Relaxed surfaces of FeCo3B4 (Pm)

Miller indices refer to the conventional cell with roughly a = 4.0 Å, b = 3.0 Å, c = 5.2 Å, beta = 90.2°. A slab's termination, or an adsorbate's site, needn't be the most stable one. Unless it was free, the lattice is the bulk crystal's, which may come from another functional.

A (012) slab (20 B, 15 Co and 5 Fe atoms, net moment 9 μB), relaxed in r2SCAN with the first 20 atoms held:
40
Lattice="3.922 0 0 -0.0808 7.9569 0 0 0 22.7515" pbc="T T F"
B 0.018 0.126 5.882
B 2.944 4.159 5.92
Fe 0.015 2.223 5.974
Co 2.931 6.239 6.067
Co 1.983 0.608 6.425
B 1.988 2.759 6.417
B 0.966 6.711 6.365
Co 0.958 4.605 6.456
B 2.888 1.884 7.809
B -0.03 5.828 7.775
Co 2.922 3.98 7.987
Fe 3.832 7.934 7.972
Co 0.96 2.356 8.374
Co 1.901 6.327 8.366
B 1.951 0.499 8.528
B 0.949 4.462 8.51
B -0.033 3.548 9.756
B 2.815 7.558 9.793
Co 2.917 1.71 9.931
Fe 3.833 5.68 9.92
Co 1.898 4.046 10.342
Co 0.962 0.064 10.358
B 0.939 2.179 10.47
B 1.873 6.168 10.491
B 3.878 1.279 11.722
B 2.828 5.278 11.771
Fe 3.827 3.407 11.895
Co 2.838 7.373 11.914
Co 1.886 1.799 12.285
Co 0.886 5.786 12.312
B 1.887 3.895 12.482
B 0.843 7.867 12.461
Fe 3.837 1.166 13.834
B 2.832 3.004 13.873
Co 2.832 5.135 13.862
B 3.784 6.967 13.855
Co 1.81 7.484 14.17
Co 0.905 3.524 14.261
B 1.849 1.613 14.368
B 0.89 5.598 14.37

A (012) slab (20 B, 15 Co and 5 Fe atoms, net moment 9 μB), relaxed in r2SCAN with the first 20 atoms held:
40
Lattice="3.922 0 0 -0.0808 7.9569 0 0 0 22.7515" pbc="T T F"
B 1.853 1.617 5.882
B 0.89 5.598 5.89
Co 0.906 3.526 5.995
Co 1.815 7.487 6.085
Fe 3.844 1.165 6.415
B 2.834 3.004 6.382
Co 2.83 5.136 6.396
B 3.786 6.964 6.408
B 1.888 3.891 7.775
B 0.845 7.864 7.796
Co 0.881 5.787 7.946
Co 1.893 1.796 7.962
Fe 3.833 3.399 8.363
Co 2.836 7.387 8.352
B 3.889 1.268 8.528
B 2.815 5.278 8.491
B 0.949 2.182 9.774
B 1.87 6.176 9.756
Co 0.96 0.076 9.909
Co 1.901 4.047 9.918
Co 2.921 1.71 10.331
Fe 3.83 5.688 10.338
B -0.026 3.551 10.485
B 2.812 7.567 10.458
B 1.94 0.512 11.733
B 0.967 4.467 11.74
Co 0.98 2.381 11.892
Co 1.906 6.329 11.921
Co 2.936 3.99 12.266
Fe 3.834 7.944 12.283
B 2.9 1.893 12.448
B -0.028 5.835 12.484
Co 1.992 0.619 13.831
B 2.002 2.769 13.846
Co 0.976 4.619 13.793
B 0.977 6.724 13.902
Co 2.946 6.251 14.199
Fe 0.027 2.239 14.282
B 2.964 4.17 14.335
B 0.03 0.14 14.376

A (012) slab with H2O added as an adsorbate (40 B, 30 Co, 10 Fe, 2 H and 1 O atoms, net moment 17.9 μB), relaxed in r2SCAN with the first 40 atoms held:
83
Lattice="7.8439 0 0 -0.0808 7.9569 0 0 0 22.7515" pbc="T T F"
B 1.853 1.617 5.882
B 5.775 1.617 5.882
B 0.89 5.598 5.89
B 4.812 5.598 5.89
Co 0.906 3.526 5.995
Co 4.828 3.526 5.995
Co 1.815 7.487 6.085
Co 5.737 7.487 6.085
Fe 3.844 1.165 6.415
Fe 7.766 1.165 6.415
B 2.834 3.004 6.382
B 6.756 3.004 6.382
Co 2.83 5.136 6.396
Co 6.752 5.136 6.396
B 3.786 6.964 6.408
B 7.708 6.964 6.408
B 1.888 3.891 7.775
B 5.81 3.891 7.775
B 0.845 7.864 7.796
B 4.767 7.864 7.796
Co 0.881 5.787 7.946
Co 4.803 5.787 7.946
Co 1.893 1.796 7.962
Co 5.815 1.796 7.962
Fe 3.833 3.399 8.363
Fe 7.755 3.399 8.363
Co 2.836 7.387 8.352
Co 6.758 7.387 8.352
B 3.889 1.268 8.528
B 7.811 1.268 8.528
B 2.815 5.278 8.491
B 6.737 5.278 8.491
B 0.949 2.182 9.774
B 4.871 2.182 9.774
B 1.87 6.176 9.756
B 5.792 6.176 9.756
Co 0.96 0.076 9.909
Co 4.882 0.076 9.909
Co 1.901 4.047 9.918
Co 5.823 4.047 9.918
Co 2.917 1.715 10.335
Co 6.847 1.711 10.335
Fe 3.828 5.687 10.337
Fe 7.753 5.687 10.333
B -0.023 3.547 10.488
B 3.897 3.551 10.483
B 2.811 7.57 10.457
B 6.734 7.567 10.456
B 1.937 0.515 11.733
B 5.864 0.513 11.732
B 0.962 4.467 11.732
B 4.891 4.467 11.742
Co 0.971 2.381 11.928
Co 4.904 2.382 11.887
Co 1.911 6.321 11.925
Co 5.823 6.337 11.907
Co 2.937 3.995 12.269
Co 6.856 3.986 12.266
Fe 3.832 7.948 12.283
Fe 7.756 7.939 12.274
B 2.902 1.893 12.447
B 6.826 1.894 12.462
B -0.039 5.837 12.47
B 3.904 5.836 12.485
Co 1.992 0.623 13.831
Co 5.924 0.625 13.829
B 2.005 2.773 13.837
B 5.932 2.775 13.83
Co 0.982 4.636 13.778
Co 4.894 4.623 13.8
B 0.978 6.73 13.889
B 4.899 6.731 13.894
Co 2.947 6.257 14.194
Co 6.865 6.259 14.184
Fe 3.955 2.237 14.267
B 2.963 4.17 14.34
B 6.872 4.201 14.314
B 0.025 0.135 14.358
B 3.952 0.146 14.377
Fe 0.031 2.257 14.406
O 0.426 2.445 16.508
H 0.842 3.316 16.569
H 1.134 1.806 16.666

A (012) slab with H2O added as an adsorbate (40 B, 30 Co, 10 Fe, 2 H and 1 O atoms, net moment 19.4 μB), relaxed in r2SCAN with the first 40 atoms held:
83
Lattice="7.8439 0 0 -0.0808 7.9569 0 0 0 22.7515" pbc="T T F"
B 0.018 0.126 5.882
B 3.94 0.126 5.882
B 2.944 4.159 5.92
B 6.866 4.159 5.92
Fe 0.015 2.223 5.974
Fe 3.937 2.223 5.974
Co 2.931 6.239 6.067
Co 6.853 6.239 6.067
Co 1.983 0.608 6.425
Co 5.905 0.608 6.425
B 1.988 2.759 6.417
B 5.91 2.759 6.417
B 0.966 6.711 6.365
B 4.888 6.711 6.365
Co 0.958 4.605 6.456
Co 4.88 4.605 6.456
B 2.888 1.884 7.809
B 6.81 1.884 7.809
B -0.03 5.828 7.775
B 3.892 5.828 7.775
Co 2.922 3.98 7.987
Co 6.844 3.98 7.987
Fe 3.832 7.934 7.972
Fe 7.754 7.934 7.972
Co 0.96 2.356 8.374
Co 4.882 2.356 8.374
Co 1.901 6.327 8.366
Co 5.823 6.327 8.366
B 1.951 0.499 8.528
B 5.873 0.499 8.528
B 0.949 4.462 8.51
B 4.871 4.462 8.51
B -0.033 3.548 9.756
B 3.889 3.548 9.756
B 2.815 7.558 9.793
B 6.737 7.558 9.793
Co 2.917 1.71 9.931
Co 6.839 1.71 9.931
Fe 3.833 5.68 9.92
Fe 7.755 5.68 9.92
Co 0.962 0.06 10.353
Co 4.885 0.065 10.355
Co 1.91 4.039 10.354
Co 5.813 4.041 10.355
B 0.94 2.176 10.464
B 4.857 2.183 10.472
B 1.873 6.166 10.489
B 5.796 6.163 10.487
B 3.883 1.28 11.719
B 7.799 1.277 11.713
B 2.829 5.282 11.768
B 6.74 5.275 11.778
Fe 7.742 3.414 11.891
Co 2.836 7.38 11.909
Co 6.762 7.375 11.912
Fe 3.841 3.397 11.954
Co 1.871 1.803 12.283
Co 5.832 1.795 12.267
Co 0.882 5.793 12.309
Co 4.805 5.801 12.3
B 1.877 3.899 12.478
B 5.786 3.9 12.543
B 0.841 7.87 12.458
B 4.77 7.87 12.451
Fe 3.835 1.166 13.801
Fe 7.753 1.172 13.841
Co 2.827 5.153 13.835
B 3.78 6.977 13.849
B 2.83 3.017 13.873
B 6.733 3.007 13.895
Co 6.757 5.143 13.854
B 7.708 6.97 13.862
Co 0.902 3.532 14.234
Co 1.812 7.497 14.162
Co 5.728 7.479 14.162
B 5.762 1.609 14.344
B 4.807 5.596 14.335
B 1.856 1.629 14.371
Co 4.809 3.504 14.389
B 0.894 5.603 14.372
O 4.682 3.517 16.501
H 4.416 2.617 16.725
H 3.914 4.072 16.684

A (012) slab with NH3 added as an adsorbate (40 B, 30 Co, 10 Fe, 3 H and 1 N atoms, net moment 21.1 μB), relaxed in r2SCAN with the first 40 atoms held:
84
Lattice="7.8439 0 0 -0.0808 7.9569 0 0 0 22.7515" pbc="T T F"
B 0.018 0.126 5.882
B 3.94 0.126 5.882
B 2.944 4.159 5.92
B 6.866 4.159 5.92
Fe 0.015 2.223 5.974
Fe 3.937 2.223 5.974
Co 2.931 6.239 6.067
Co 6.853 6.239 6.067
Co 1.983 0.608 6.425
Co 5.905 0.608 6.425
B 1.988 2.759 6.417
B 5.91 2.759 6.417
B 0.966 6.711 6.365
B 4.888 6.711 6.365
Co 0.958 4.605 6.456
Co 4.88 4.605 6.456
B 2.888 1.884 7.809
B 6.81 1.884 7.809
B -0.03 5.828 7.775
B 3.892 5.828 7.775
Co 2.922 3.98 7.987
Co 6.844 3.98 7.987
Fe 3.832 7.934 7.972
Fe 7.754 7.934 7.972
Co 0.96 2.356 8.374
Co 4.882 2.356 8.374
Co 1.901 6.327 8.366
Co 5.823 6.327 8.366
B 1.951 0.499 8.528
B 5.873 0.499 8.528
B 0.949 4.462 8.51
B 4.871 4.462 8.51
B -0.033 3.548 9.756
B 3.889 3.548 9.756
B 2.815 7.558 9.793
B 6.737 7.558 9.793
Co 2.917 1.71 9.931
Co 6.839 1.71 9.931
Fe 3.833 5.68 9.92
Fe 7.755 5.68 9.92
Co 0.963 0.067 10.355
Co 4.884 0.061 10.355
Co 1.891 4.043 10.355
Co 5.834 4.039 10.356
B 0.934 2.182 10.469
B 4.863 2.174 10.466
B 1.874 6.167 10.486
B 5.791 6.164 10.483
B 3.879 1.283 11.718
B 7.805 1.285 11.724
B 2.82 5.282 11.775
B 6.747 5.288 11.765
Fe 3.822 3.415 11.883
Co 2.837 7.379 11.912
Co 6.76 7.375 11.899
Fe 7.767 3.422 11.967
Co 1.895 1.808 12.27
Co 5.804 1.801 12.282
Co 0.878 5.807 12.299
Co 4.806 5.803 12.313
B 1.879 3.911 12.53
B 5.79 3.891 12.479
B 0.845 7.872 12.46
B 4.764 7.876 12.458
Fe 3.832 1.162 13.826
Fe 7.757 1.154 13.828
Co 2.848 5.145 13.845
Co 6.759 5.133 13.812
B 2.825 3.01 13.89
B 3.788 6.969 13.875
B 7.711 6.967 13.87
B 6.761 3.013 13.95
Co 4.824 3.496 14.205
Co 1.814 7.47 14.173
Co 5.739 7.481 14.157
B 1.862 1.603 14.331
Co 0.886 3.482 14.348
B 0.9 5.581 14.328
B 5.757 1.63 14.38
B 4.813 5.58 14.364
N 0.796 3.479 16.347
H 0.623 2.546 16.703
H 1.668 3.822 16.734
H 0.043 4.086 16.65

A (012) slab with NH3 added as an adsorbate (40 B, 30 Co, 10 Fe, 3 H and 1 N atoms, net moment 17.8 μB), relaxed in r2SCAN with the first 40 atoms held:
84
Lattice="7.8439 0 0 -0.0808 7.9569 0 0 0 22.7515" pbc="T T F"
B 1.853 1.617 5.882
B 5.775 1.617 5.882
B 0.89 5.598 5.89
B 4.812 5.598 5.89
Co 0.906 3.526 5.995
Co 4.828 3.526 5.995
Co 1.815 7.487 6.085
Co 5.737 7.487 6.085
Fe 3.844 1.165 6.415
Fe 7.766 1.165 6.415
B 2.834 3.004 6.382
B 6.756 3.004 6.382
Co 2.83 5.136 6.396
Co 6.752 5.136 6.396
B 3.786 6.964 6.408
B 7.708 6.964 6.408
B 1.888 3.891 7.775
B 5.81 3.891 7.775
B 0.845 7.864 7.796
B 4.767 7.864 7.796
Co 0.881 5.787 7.946
Co 4.803 5.787 7.946
Co 1.893 1.796 7.962
Co 5.815 1.796 7.962
Fe 3.833 3.399 8.363
Fe 7.755 3.399 8.363
Co 2.836 7.387 8.352
Co 6.758 7.387 8.352
B 3.889 1.268 8.528
B 7.811 1.268 8.528
B 2.815 5.278 8.491
B 6.737 5.278 8.491
B 0.949 2.182 9.774
B 4.871 2.182 9.774
B 1.87 6.176 9.756
B 5.792 6.176 9.756
Co 0.96 0.076 9.909
Co 4.882 0.076 9.909
Co 1.901 4.047 9.918
Co 5.823 4.047 9.918
Co 2.916 1.716 10.335
Co 6.847 1.712 10.336
Fe 3.827 5.686 10.338
Fe 7.754 5.686 10.331
B -0.022 3.546 10.489
B 3.897 3.552 10.484
B 2.811 7.571 10.456
B 6.734 7.566 10.455
B 1.935 0.517 11.732
B 5.863 0.512 11.73
B 0.961 4.468 11.732
B 4.892 4.466 11.745
Co 0.972 2.384 11.935
Co 4.901 2.381 11.886
Co 1.91 6.321 11.924
Co 5.821 6.341 11.9
Co 2.938 3.997 12.273
Co 6.855 3.983 12.266
Fe 3.831 7.946 12.282
Fe 7.754 7.939 12.272
B 2.902 1.895 12.45
B 6.823 1.892 12.463
B -0.042 5.837 12.466
B 3.91 5.835 12.487
Co 1.988 0.62 13.826
Co 5.917 0.621 13.828
B 5.925 2.774 13.821
Co 0.985 4.638 13.774
Co 4.89 4.618 13.81
B 1.999 2.768 13.853
B 0.974 6.729 13.891
B 4.897 6.725 13.892
Co 2.945 6.254 14.19
Co 6.862 6.258 14.18
Fe 3.95 2.227 14.262
B 2.964 4.164 14.344
B 6.867 4.202 14.306
B 0.018 0.134 14.35
B 3.948 0.141 14.377
Fe 0.026 2.256 14.399
N 0.248 2.399 16.484
H 0.69 3.283 16.71
H 0.828 1.641 16.824
H 7.19 2.355 16.944

A (012) slab with NH3 added as an adsorbate (40 B, 30 Co, 10 Fe, 3 H and 1 N atoms, net moment 17.6 μB), relaxed in r2SCAN with the first 40 atoms held:
84
Lattice="7.8439 0 0 -0.0808 7.9569 0 0 0 22.7515" pbc="T T F"
B 1.853 1.617 5.882
B 5.775 1.617 5.882
B 0.89 5.598 5.89
B 4.812 5.598 5.89
Co 0.906 3.526 5.995
Co 4.828 3.526 5.995
Co 1.815 7.487 6.085
Co 5.737 7.487 6.085
Fe 3.844 1.165 6.415
Fe 7.766 1.165 6.415
B 2.834 3.004 6.382
B 6.756 3.004 6.382
Co 2.83 5.136 6.396
Co 6.752 5.136 6.396
B 3.786 6.964 6.408
B 7.708 6.964 6.408
B 1.888 3.891 7.775
B 5.81 3.891 7.775
B 0.845 7.864 7.796
B 4.767 7.864 7.796
Co 0.881 5.787 7.946
Co 4.803 5.787 7.946
Co 1.893 1.796 7.962
Co 5.815 1.796 7.962
Fe 3.833 3.399 8.363
Fe 7.755 3.399 8.363
Co 2.836 7.387 8.352
Co 6.758 7.387 8.352
B 3.889 1.268 8.528
B 7.811 1.268 8.528
B 2.815 5.278 8.491
B 6.737 5.278 8.491
B 0.949 2.182 9.774
B 4.871 2.182 9.774
B 1.87 6.176 9.756
B 5.792 6.176 9.756
Co 0.96 0.076 9.909
Co 4.882 0.076 9.909
Co 1.901 4.047 9.918
Co 5.823 4.047 9.918
Co 2.922 1.708 10.327
Co 6.843 1.709 10.33
Fe 3.826 5.693 10.346
Fe 7.754 5.693 10.341
B -0.025 3.553 10.48
B 3.896 3.554 10.479
B 2.809 7.564 10.46
B 6.734 7.568 10.457
B 1.944 0.512 11.731
B 5.864 0.513 11.734
B 0.973 4.472 11.733
B 4.888 4.472 11.734
Co 0.983 2.386 11.88
Co 4.904 2.383 11.886
Co 5.832 6.325 11.929
Co 1.917 6.321 11.963
Co 2.939 3.988 12.261
Co 6.861 3.991 12.262
Fe 3.835 7.942 12.289
Fe 7.758 7.948 12.285
B 2.903 1.899 12.435
B 6.826 1.895 12.445
B -0.026 5.834 12.482
B 3.886 5.834 12.511
Co 1.99 0.649 13.821
Co 5.92 0.625 13.835
B 2.005 2.774 13.848
Co 0.983 4.618 13.785
Co 4.919 4.618 13.779
B 5.93 2.772 13.852
B 0.988 6.732 13.905
B 4.894 6.731 13.888
Co 6.873 6.259 14.189
Fe 0.03 2.245 14.261
Fe 3.956 2.252 14.266
B 2.988 4.171 14.301
B 6.899 4.175 14.335
Co 2.936 6.266 14.304
B 0.034 0.146 14.38
B 3.967 0.173 14.355
N 2.803 6.293 16.337
H 2.483 7.203 16.648
H 2.145 5.591 16.653
H 3.707 6.102 16.752
